Relaxed structures from a DFT study of Rh on Ag's site at the coherent twin boundary on (111) in Ag (Fm-3m)

They can include metastable forms and reference structures, such as a clean host or a free molecule. Learned potentials proposed many of the starting structures, and made any amorphous part.

A guest at one site (Ag167Rh), relaxed in r2SCAN:
168
Lattice="8.7081 -5.0276 0 0 10.0552 0 0 0 33.2044" pbc="T T T"
Ag 4.357 -2.515 -0.003
Ag 7.257 -2.513 -0.002
Ag 0 0 -0.001
Ag 2.903 -0.001 -0.002
Ag 5.805 0 -0.003
Ag 1.451 2.514 -0.002
Ag 4.351 2.512 -0.003
Ag 7.256 2.514 -0.002
Ag 0 5.031 -0.003
Ag 2.903 5.028 -0.003
Ag 5.805 5.027 -0.002
Ag 1.452 7.542 -0.002
Ag 5.813 -3.356 2.377
Ag 1.452 -0.838 2.373
Ag 4.355 -0.839 2.367
Ag 7.257 -0.836 2.367
Ag 0 1.676 2.373
Ag 2.895 1.671 2.377
Ag 5.803 1.676 2.367
Ag 1.451 4.192 2.367
Ag 4.353 4.188 2.367
Ag 7.256 4.189 2.373
Ag 0 6.713 2.377
Ag 2.905 6.703 2.367
Ag 2.909 -1.679 4.733
Ag 5.811 -1.678 4.738
Ag 4.349 0.834 4.738
Ag 7.256 0.844 4.738
Ag 2.897 3.349 4.738
Ag 5.799 3.348 4.733
Ag 0 3.359 4.733
Ag 1.452 5.872 4.738
Ag 4.359 5.862 4.738
Ag 7.274 -4.2 4.76
Ag 1.434 0.828 4.76
Ag 0 8.399 4.76
Ag 4.35 -2.512 7.104
Ag 7.274 -2.542 7.104
Rh 0 0 7.104
Ag 2.87 -0.001 7.104
Ag 5.805 0 7.104
Ag 1.434 2.486 7.104
Ag 4.358 2.516 7.104
Ag 7.272 2.543 7.104
Ag 0 5.023 7.104
Ag 2.903 5.028 7.104
Ag 5.838 5.027 7.104
Ag 1.436 7.57 7.104
Ag 7.274 -4.2 9.449
Ag 1.434 0.828 9.449
Ag 0 8.399 9.449
Ag 2.909 -1.679 9.476
Ag 5.811 -1.678 9.471
Ag 4.349 0.834 9.471
Ag 7.256 0.844 9.471
Ag 2.897 3.349 9.471
Ag 5.799 3.348 9.476
Ag 0 3.359 9.476
Ag 1.452 5.872 9.471
Ag 4.359 5.862 9.471
Ag 5.813 -3.356 11.831
Ag 1.452 -0.838 11.836
Ag 4.355 -0.839 11.841
Ag 7.257 -0.836 11.841
Ag 0 1.676 11.836
Ag 2.895 1.671 11.831
Ag 5.803 1.676 11.841
Ag 1.451 4.192 11.841
Ag 4.353 4.188 11.841
Ag 7.256 4.189 11.836
Ag 0 6.713 11.831
Ag 2.905 6.703 11.841
Ag 4.357 -2.515 14.211
Ag 7.257 -2.513 14.21
Ag 0 0 14.209
Ag 2.903 -0.001 14.21
Ag 5.805 0 14.211
Ag 1.451 2.514 14.21
Ag 4.351 2.512 14.211
Ag 7.256 2.514 14.21
Ag 0 5.031 14.211
Ag 2.903 5.028 14.211
Ag 5.805 5.027 14.21
Ag 1.452 7.542 14.21
Ag 7.257 -4.19 16.582
Ag 2.903 -1.676 16.583
Ag 5.806 -1.676 16.584
Ag 1.451 0.838 16.582
Ag 4.354 0.837 16.584
Ag 7.256 0.838 16.584
Ag 0 3.352 16.583
Ag 2.902 3.352 16.584
Ag 5.806 3.352 16.583
Ag 1.452 5.866 16.584
Ag 4.354 5.865 16.584
Ag 0 8.379 16.582
Ag 5.806 -3.352 18.956
Ag 1.451 -0.838 18.956
Ag 4.354 -0.839 18.957
Ag 7.257 -0.838 18.957
Ag 0 1.676 18.956
Ag 2.902 1.676 18.956
Ag 5.805 1.676 18.957
Ag 1.451 4.19 18.957
Ag 4.354 4.189 18.957
Ag 7.257 4.19 18.956
Ag 0 6.704 18.956
Ag 2.903 6.704 18.957
Ag 4.354 -2.514 21.33
Ag 7.256 -2.514 21.329
Ag 0 0 21.328
Ag 2.903 0 21.329
Ag 5.805 0 21.328
Ag 1.452 2.514 21.329
Ag 4.354 2.514 21.33
Ag 7.257 2.514 21.329
Ag 0 5.028 21.33
Ag 2.903 5.028 21.328
Ag 5.805 5.028 21.329
Ag 1.451 7.541 21.329
Ag 7.258 -4.19 23.706
Ag 2.902 -1.676 23.706
Ag 5.806 -1.676 23.706
Ag 1.45 0.837 23.706
Ag 4.354 0.838 23.706
Ag 7.257 0.838 23.706
Ag 0 3.351 23.706
Ag 2.902 3.352 23.706
Ag 5.806 3.352 23.706
Ag 1.452 5.866 23.706
Ag 4.354 5.865 23.706
Ag 0 8.38 23.706
Ag 4.354 -2.514 26.082
Ag 7.256 -2.514 26.084
Ag 0 0 26.085
Ag 2.903 0 26.084
Ag 5.805 0 26.084
Ag 1.452 2.514 26.084
Ag 4.354 2.514 26.082
Ag 7.257 2.514 26.084
Ag 0 5.028 26.082
Ag 2.903 5.028 26.084
Ag 5.805 5.028 26.084
Ag 1.451 7.541 26.084
Ag 5.806 -3.352 28.457
Ag 1.451 -0.838 28.456
Ag 4.354 -0.839 28.456
Ag 7.257 -0.838 28.456
Ag 0 1.676 28.456
Ag 2.902 1.676 28.457
Ag 5.805 1.676 28.456
Ag 1.451 4.19 28.456
Ag 4.354 4.189 28.456
Ag 7.257 4.19 28.456
Ag 0 6.704 28.457
Ag 2.903 6.704 28.456
Ag 7.257 -4.19 30.83
Ag 2.903 -1.676 30.83
Ag 5.806 -1.676 30.828
Ag 1.451 0.838 30.83
Ag 4.354 0.837 30.828
Ag 7.256 0.838 30.828
Ag 0 3.352 30.83
Ag 2.902 3.352 30.828
Ag 5.806 3.352 30.83
Ag 1.452 5.866 30.828
Ag 4.354 5.865 30.828
Ag 0 8.379 30.83

A guest at one site (Ag167Rh), relaxed in r2SCAN:
168
Lattice="8.7081 -5.0276 0 0 10.0552 0 0 0 33.2044" pbc="T T T"
Ag 7.264 -2.518 0.007
Ag 0 0 0.003
Ag 2.903 0 0.003
Ag 1.451 2.514 0.003
Ag 4.346 2.509 0.007
Ag 1.451 7.55 0.007
Ag 1.451 -0.818 2.39
Ag 4.362 -0.842 2.362
Ag 7.264 -0.84 2.367
Ag 0.017 1.666 2.39
Ag 2.886 1.666 2.39
Ag 5.8 1.671 2.367
Ag 8.706 1.683 2.367
Ag 1.451 4.199 2.362
Ag 4.347 4.188 2.367
Ag 7.249 4.185 2.362
Ag 2.904 6.711 2.367
Ag 5.811 6.698 2.367
Ag 7.29 -4.19 4.729
Ag 5.805 -1.676 4.729
Ag 2.886 -1.647 4.729
Rh 1.451 0.838 4.725
Ag 4.32 0.838 4.729
Ag 7.257 0.838 4.729
Ag 0.017 3.323 4.729
Ag 2.886 3.323 4.729
Ag 5.806 3.352 4.729
Ag 1.451 5.865 4.729
Ag 4.354 5.866 4.729
Ag 0.017 8.409 4.729
Ag 4.348 -2.511 7.095
Ag 7.249 -2.509 7.1
Ag 0.019 0.011 7.073
Ag 2.884 0.011 7.073
Ag 5.799 0.004 7.095
Ag 1.451 2.492 7.073
Ag 4.362 2.519 7.1
Ag 7.263 2.517 7.095
Ag -0.001 5.021 7.095
Ag 2.903 5.021 7.095
Ag 5.811 5.032 7.095
Ag 1.451 7.532 7.1
Ag 2.904 -1.671 9.466
Ag 5.807 -1.677 9.468
Ag 1.451 0.838 9.465
Ag 4.351 0.834 9.466
Ag 7.257 0.838 9.468
Ag 0.005 3.351 9.466
Ag 2.898 3.351 9.466
Ag 5.804 3.351 9.468
Ag 8.707 3.356 9.466
Ag 1.451 5.868 9.468
Ag 4.354 5.866 9.468
Ag 7.26 5.862 9.466
Ag 5.805 -3.352 11.839
Ag 1.451 -0.838 11.838
Ag 4.355 -0.839 11.842
Ag 7.257 -0.837 11.839
Ag 0 1.676 11.838
Ag 2.903 1.676 11.838
Ag 5.806 1.676 11.839
Ag 1.451 4.191 11.842
Ag 4.354 4.19 11.839
Ag 7.256 4.189 11.842
Ag 0 6.703 11.839
Ag 2.903 6.703 11.839
Ag 7.257 -2.514 14.211
Ag 0 0 14.213
Ag 2.903 0 14.213
Ag 5.805 0.001 14.214
Ag 8.707 -0.001 14.214
Ag 1.451 2.514 14.213
Ag 4.354 2.514 14.211
Ag 7.258 2.513 14.214
Ag 2.904 5.027 14.214
Ag 5.805 5.029 14.214
Ag 1.451 7.542 14.211
Ag 4.353 7.541 14.214
Ag 7.257 -4.189 16.586
Ag 2.902 -1.676 16.586
Ag 5.806 -1.676 16.584
Ag 1.451 0.838 16.585
Ag 4.353 0.838 16.586
Ag 7.257 0.838 16.588
Ag 0 3.351 16.586
Ag 2.903 3.351 16.586
Ag 5.805 3.352 16.584
Ag 1.451 5.866 16.584
Ag 4.354 5.866 16.588
Ag 0.001 8.38 16.586
Ag 5.806 -3.351 18.959
Ag 1.451 -0.837 18.959
Ag 4.355 -0.838 18.959
Ag 7.257 -0.839 18.959
Ag 0.001 1.676 18.959
Ag 2.902 1.676 18.959
Ag 5.805 1.676 18.959
Ag 1.451 4.19 18.959
Ag 4.354 4.189 18.959
Ag 7.256 4.189 18.959
Ag 0.001 6.704 18.959
Ag 2.902 6.704 18.959
Ag 4.354 -2.514 21.332
Ag 7.258 -2.514 21.332
Ag 0.001 0 21.332
Ag 2.902 0 21.332
Ag 5.805 0 21.332
Ag 1.451 2.513 21.332
Ag 4.353 2.513 21.332
Ag 7.257 2.514 21.332
Ag 0 5.027 21.332
Ag 2.903 5.027 21.332
Ag 5.805 5.028 21.332
Ag 1.451 7.542 21.332
Ag 7.257 -4.19 23.709
Ag 2.903 -1.676 23.709
Ag 5.806 -1.676 23.708
Ag 1.451 0.838 23.71
Ag 4.354 0.838 23.709
Ag 7.257 0.838 23.71
Ag 0 3.352 23.709
Ag 2.903 3.352 23.709
Ag 5.805 3.352 23.708
Ag 1.451 5.866 23.708
Ag 4.354 5.866 23.71
Ag 0 8.379 23.709
Ag 4.355 -2.513 26.085
Ag 7.257 -2.514 26.086
Ag 0 0 26.086
Ag 2.903 0 26.086
Ag 5.805 -0.001 26.085
Ag 1.451 2.514 26.086
Ag 4.354 2.514 26.086
Ag 7.256 2.515 26.085
Ag 0.001 5.028 26.085
Ag 2.902 5.028 26.085
Ag 5.806 5.027 26.085
Ag 1.451 7.542 26.086
Ag 5.806 -3.353 28.458
Ag 1.451 -0.837 28.46
Ag 4.354 -0.838 28.46
Ag 7.258 -0.838 28.458
Ag 0 1.676 28.46
Ag 2.902 1.676 28.46
Ag 5.805 1.675 28.458
Ag 1.451 4.19 28.46
Ag 4.353 4.19 28.458
Ag 7.257 4.19 28.46
Ag -0.001 6.704 28.458
Ag 2.903 6.704 28.458
Ag 7.257 -4.19 30.833
Ag 2.903 -1.676 30.833
Ag 5.808 -1.677 30.831
Ag 1.451 0.838 30.835
Ag 4.354 0.837 30.833
Ag 7.257 0.838 30.831
Ag 0 3.352 30.833
Ag 2.902 3.352 30.833
Ag 5.803 3.35 30.831
Ag 1.451 5.868 30.831
Ag 4.354 5.866 30.831
Ag 0 8.38 30.833
Ag 4.356 -2.514 33.2
Ag 5.807 -0.002 33.2
Ag 7.255 2.513 33.2
Ag 0.001 5.03 33.2
Ag 2.902 5.03 33.2
Ag 5.804 5.026 33.2

A guest at one site (Ag167Rh), relaxed in r2SCAN:
168
Lattice="8.7081 -5.0276 0 0 10.0552 0 0 0 33.2044" pbc="T T T"
Ag 4.356 -2.507 -0.003
Ag 7.262 -2.519 -0.003
Ag 2.903 0.02 0.02
Ag 1.468 2.504 0.02
Ag 4.337 2.504 0.02
Ag 7.252 2.509 -0.003
Ag 0.007 5.026 -0.003
Ag 5.799 5.026 -0.003
Ag 1.45 7.548 -0.003
Ag 5.805 -3.352 2.359
Ag 1.468 -0.809 2.359
Ag 4.338 -0.809 2.359
Ag 7.257 -0.838 2.359
Ag 0.033 1.676 2.359
Rh 2.903 1.676 2.359
Ag 5.772 1.676 2.359
Ag 1.468 4.161 2.359
Ag 4.338 4.161 2.359
Ag 7.257 4.19 2.359
Ag 0 6.703 2.359
Ag 2.903 6.703 2.359
Ag 7.262 -4.185 4.721
Ag 5.799 -1.674 4.721
Ag 8.7 -1.671 4.727
Ag 1.469 0.848 4.697
Ag 4.337 0.848 4.697
Ag 7.252 0.843 4.721
Ag 2.903 3.332 4.697
Ag 5.813 3.356 4.727
Ag 1.45 5.859 4.721
Ag 4.356 5.859 4.721
Ag 0.007 8.381 4.721
Ag 2.903 8.371 4.727
Ag 7.256 -2.512 7.097
Ag 0.008 0.004 7.085
Ag 2.903 0 7.089
Ag 5.798 0.004 7.085
Ag 8.706 0 7.097
Ag 1.451 2.514 7.089
Ag 4.354 2.514 7.089
Ag 7.258 2.515 7.097
Ag 2.903 5.019 7.085
Ag 5.807 5.028 7.097
Ag 1.452 7.54 7.097
Ag 4.353 7.54 7.097
Ag 2.903 -1.676 9.471
Ag 5.807 -1.676 9.469
Ag 1.452 0.838 9.467
Ag 4.353 0.838 9.467
Ag 7.257 0.836 9.469
Ag 0 3.352 9.471
Ag 2.903 3.351 9.467
Ag 5.805 3.352 9.471
Ag 8.707 3.352 9.469
Ag 1.452 5.867 9.469
Ag 4.353 5.867 9.469
Ag 7.256 5.864 9.469
Ag 5.805 -3.352 11.844
Ag 1.451 -0.838 11.841
Ag 4.354 -0.838 11.841
Ag 7.257 -0.838 11.844
Ag 0 1.676 11.841
Ag 2.903 1.676 11.842
Ag 5.805 1.676 11.841
Ag 1.451 4.19 11.841
Ag 4.354 4.19 11.841
Ag 7.257 4.19 11.844
Ag 0 6.703 11.844
Ag 2.903 6.704 11.844
Ag 4.354 -2.513 14.216
Ag 7.257 -2.514 14.216
Ag 0 0 14.215
Ag 2.903 0 14.215
Ag 5.805 0 14.215
Ag 1.451 2.514 14.215
Ag 4.354 2.514 14.215
Ag 7.256 2.514 14.216
Ag 0 5.027 14.216
Ag 2.903 5.027 14.215
Ag 5.805 5.027 14.216
Ag 1.452 7.542 14.216
Ag 7.257 -4.19 16.588
Ag 2.903 -1.676 16.589
Ag 5.806 -1.675 16.588
Ag 1.452 0.838 16.587
Ag 4.353 0.838 16.587
Ag 7.256 0.837 16.588
Ag -0.001 3.352 16.589
Ag 2.903 3.351 16.587
Ag 5.806 3.352 16.589
Ag 1.452 5.865 16.588
Ag 4.353 5.865 16.588
Ag 0 8.38 16.588
Ag 5.805 -3.352 18.961
Ag 1.452 -0.837 18.961
Ag 4.354 -0.837 18.961
Ag 7.257 -0.838 18.961
Ag 0.001 1.676 18.961
Ag 2.903 1.676 18.961
Ag 5.805 1.676 18.961
Ag 1.452 4.189 18.961
Ag 4.354 4.189 18.961
Ag 7.257 4.19 18.961
Ag 0 6.703 18.961
Ag 2.903 6.704 18.961
Ag 4.354 -2.513 21.334
Ag 7.257 -2.514 21.334
Ag -0.001 0 21.333
Ag 2.903 0.001 21.334
Ag 5.806 0 21.333
Ag 1.452 2.513 21.334
Ag 4.353 2.513 21.334
Ag 7.256 2.514 21.334
Ag 0 5.027 21.334
Ag 2.903 5.028 21.333
Ag 5.805 5.027 21.334
Ag 1.452 7.542 21.334
Ag 7.257 -4.191 23.711
Ag 2.903 -1.675 23.712
Ag 5.806 -1.675 23.711
Ag 1.451 0.838 23.711
Ag 4.354 0.838 23.711
Ag 7.256 0.837 23.711
Ag 0 3.351 23.712
Ag 2.903 3.352 23.711
Ag 5.805 3.351 23.712
Ag 1.452 5.866 23.711
Ag 4.353 5.866 23.711
Ag -0.001 8.38 23.711
Ag 4.355 -2.513 26.087
Ag 7.257 -2.515 26.087
Ag 0 0 26.089
Ag 2.903 0 26.089
Ag 5.805 0 26.089
Ag 1.452 2.514 26.089
Ag 4.354 2.514 26.089
Ag 7.257 2.513 26.087
Ag 0.001 5.028 26.087
Ag 2.903 5.028 26.089
Ag 5.804 5.028 26.087
Ag 1.451 7.542 26.087
Ag 5.805 -3.352 28.46
Ag 1.451 -0.838 28.462
Ag 4.354 -0.838 28.462
Ag 7.259 -0.839 28.46
Ag 0 1.675 28.462
Ag 2.903 1.676 28.464
Ag 5.805 1.675 28.462
Ag 1.452 4.19 28.462
Ag 4.354 4.19 28.462
Ag 7.254 4.188 28.46
Ag 0 6.703 28.46
Ag 2.903 6.706 28.46
Ag 2.903 -1.667 30.841
Ag 5.808 -1.676 30.83
Ag 1.451 0.838 30.838
Ag 4.354 0.838 30.838
Ag 7.258 0.836 30.83
Ag 0.008 3.347 30.841
Ag 5.798 3.347 30.841
Ag 2.903 3.352 30.838
Ag 8.706 3.351 30.83
Ag 1.452 5.868 30.83
Ag 4.353 5.868 30.83
Ag 7.255 5.864 30.83
Ag 5.813 -0.004 33.195
Ag 2.903 5.037 33.195
Ag 8.7 5.023 33.195

A guest at one site (Ag167Rh), relaxed in r2SCAN:
168
Lattice="8.7081 -5.0276 0 0 10.0552 0 0 0 33.2044" pbc="T T T"
Ag 1.434 -0.828 2.327
Ag 0 1.656 2.327
Ag 7.274 4.2 2.327
Ag 5.798 -3.347 2.356
Ag 4.349 -0.833 2.35
Ag 7.255 -0.845 2.35
Ag 2.91 1.68 2.356
Ag 5.812 1.678 2.35
Ag 1.453 4.183 2.35
Ag 4.359 4.195 2.35
Ag 0 6.694 2.356
Ag 2.896 6.706 2.35
Ag 7.256 -4.189 4.714
Ag 2.895 -1.671 4.711
Ag 5.803 -1.675 4.722
Ag 1.452 0.838 4.714
Ag 4.356 0.839 4.722
Ag 7.257 0.836 4.722
Ag 0 3.343 4.711
Ag 2.905 3.352 4.722
Ag 5.813 3.356 4.711
Ag 1.451 5.864 4.722
Ag 4.353 5.867 4.722
Ag 0 8.379 4.714
Ag 4.352 -2.513 7.095
Ag 7.257 -2.514 7.094
Ag 0 0 7.092
Ag 2.903 0 7.094
Ag 5.805 0 7.096
Ag 1.451 2.514 7.094
Ag 4.356 2.515 7.095
Ag 7.257 2.514 7.094
Ag 0 5.025 7.095
Ag 2.903 5.028 7.096
Ag 5.805 5.028 7.094
Ag 1.451 7.541 7.094
Ag 7.257 -4.19 9.47
Ag 2.902 -1.676 9.471
Ag 5.806 -1.676 9.473
Ag 1.451 0.838 9.47
Ag 4.354 0.837 9.473
Ag 7.256 0.838 9.473
Ag 0 3.351 9.471
Ag 2.902 3.352 9.473
Ag 5.806 3.352 9.471
Ag 1.452 5.866 9.473
Ag 4.354 5.865 9.473
Ag 0 8.379 9.47
Ag 5.806 -3.352 11.845
Ag 1.451 -0.838 11.844
Ag 4.354 -0.839 11.845
Ag 7.258 -0.838 11.845
Ag 0 1.676 11.844
Ag 2.902 1.676 11.845
Ag 5.805 1.677 11.845
Ag 1.45 4.19 11.845
Ag 4.355 4.189 11.845
Ag 7.257 4.19 11.844
Ag 0 6.704 11.845
Ag 2.903 6.704 11.845
Ag 4.354 -2.514 14.219
Ag 7.257 -2.514 14.218
Ag 0 0 14.217
Ag 2.903 0 14.218
Ag 5.805 0 14.216
Ag 1.451 2.514 14.218
Ag 4.354 2.514 14.219
Ag 7.257 2.514 14.218
Ag 0 5.028 14.219
Ag 2.903 5.028 14.216
Ag 5.805 5.028 14.218
Ag 1.451 7.541 14.218
Ag 7.257 -4.19 16.59
Ag 2.902 -1.676 16.591
Ag 5.806 -1.676 16.59
Ag 1.451 0.838 16.59
Ag 4.354 0.838 16.59
Ag 7.256 0.838 16.59
Ag 0 3.351 16.591
Ag 2.902 3.352 16.59
Ag 5.806 3.352 16.591
Ag 1.452 5.866 16.59
Ag 4.354 5.865 16.59
Ag 0 8.38 16.59
Ag 5.805 -3.351 18.963
Ag 1.451 -0.838 18.964
Ag 4.354 -0.839 18.964
Ag 7.258 -0.838 18.964
Ag 0 1.675 18.964
Ag 2.903 1.676 18.963
Ag 5.805 1.677 18.964
Ag 1.451 4.19 18.964
Ag 4.354 4.189 18.964
Ag 7.257 4.19 18.964
Ag 0 6.703 18.963
Ag 2.903 6.704 18.964
Ag 4.354 -2.514 21.338
Ag 7.257 -2.514 21.336
Ag 0 0 21.337
Ag 2.902 0 21.336
Ag 5.805 0 21.334
Ag 1.451 2.513 21.336
Ag 4.354 2.514 21.338
Ag 7.257 2.514 21.336
Ag 0 5.028 21.338
Ag 2.903 5.028 21.334
Ag 5.806 5.028 21.336
Ag 1.451 7.542 21.336
Ag 7.257 -4.19 23.715
Ag 2.903 -1.676 23.715
Ag 5.806 -1.676 23.712
Ag 1.451 0.838 23.715
Ag 4.354 0.837 23.712
Ag 7.256 0.839 23.712
Ag 0 3.352 23.715
Ag 2.902 3.352 23.712
Ag 5.805 3.352 23.715
Ag 1.452 5.866 23.712
Ag 4.354 5.865 23.712
Ag 0 8.38 23.715
Ag 4.357 -2.515 26.09
Ag 7.257 -2.514 26.092
Ag 0 0 26.094
Ag 2.903 0 26.092
Ag 5.805 0 26.09
Ag 1.451 2.514 26.092
Ag 4.351 2.512 26.09
Ag 7.256 2.514 26.092
Ag 0 5.031 26.09
Ag 2.903 5.028 26.09
Ag 5.806 5.027 26.092
Ag 1.452 7.542 26.092
Ag 5.813 -3.356 28.47
Ag 1.452 -0.838 28.467
Ag 4.356 -0.84 28.459
Ag 7.257 -0.836 28.459
Ag 0 1.676 28.467
Ag 2.895 1.671 28.47
Ag 5.803 1.675 28.459
Ag 1.451 4.192 28.459
Ag 4.353 4.188 28.459
Ag 7.256 4.19 28.467
Ag 0 6.712 28.47
Ag 2.905 6.703 28.459
Ag 2.911 -1.68 30.825
Ag 5.812 -1.678 30.831
Ag 4.349 0.833 30.831
Ag 7.255 0.845 30.831
Ag 2.896 3.35 30.831
Ag 5.798 3.347 30.825
Ag 0 3.361 30.825
Ag 1.453 5.872 30.831
Ag 4.359 5.861 30.831
Ag 7.274 -4.2 30.854
Ag 1.434 0.828 30.854
Ag 0 8.399 30.854
Ag 4.354 -2.514 33.193
Ag 7.273 -2.542 33.193
Rh 0 0 33.193
Ag 2.87 0 33.193
Ag 5.805 0 33.193
Ag 1.435 2.485 33.193
Ag 4.354 2.514 33.193
Ag 7.273 2.542 33.193
Ag 0 5.028 33.193
Ag 2.903 5.028 33.193
Ag 5.838 5.028 33.193
Ag 1.435 7.57 33.193
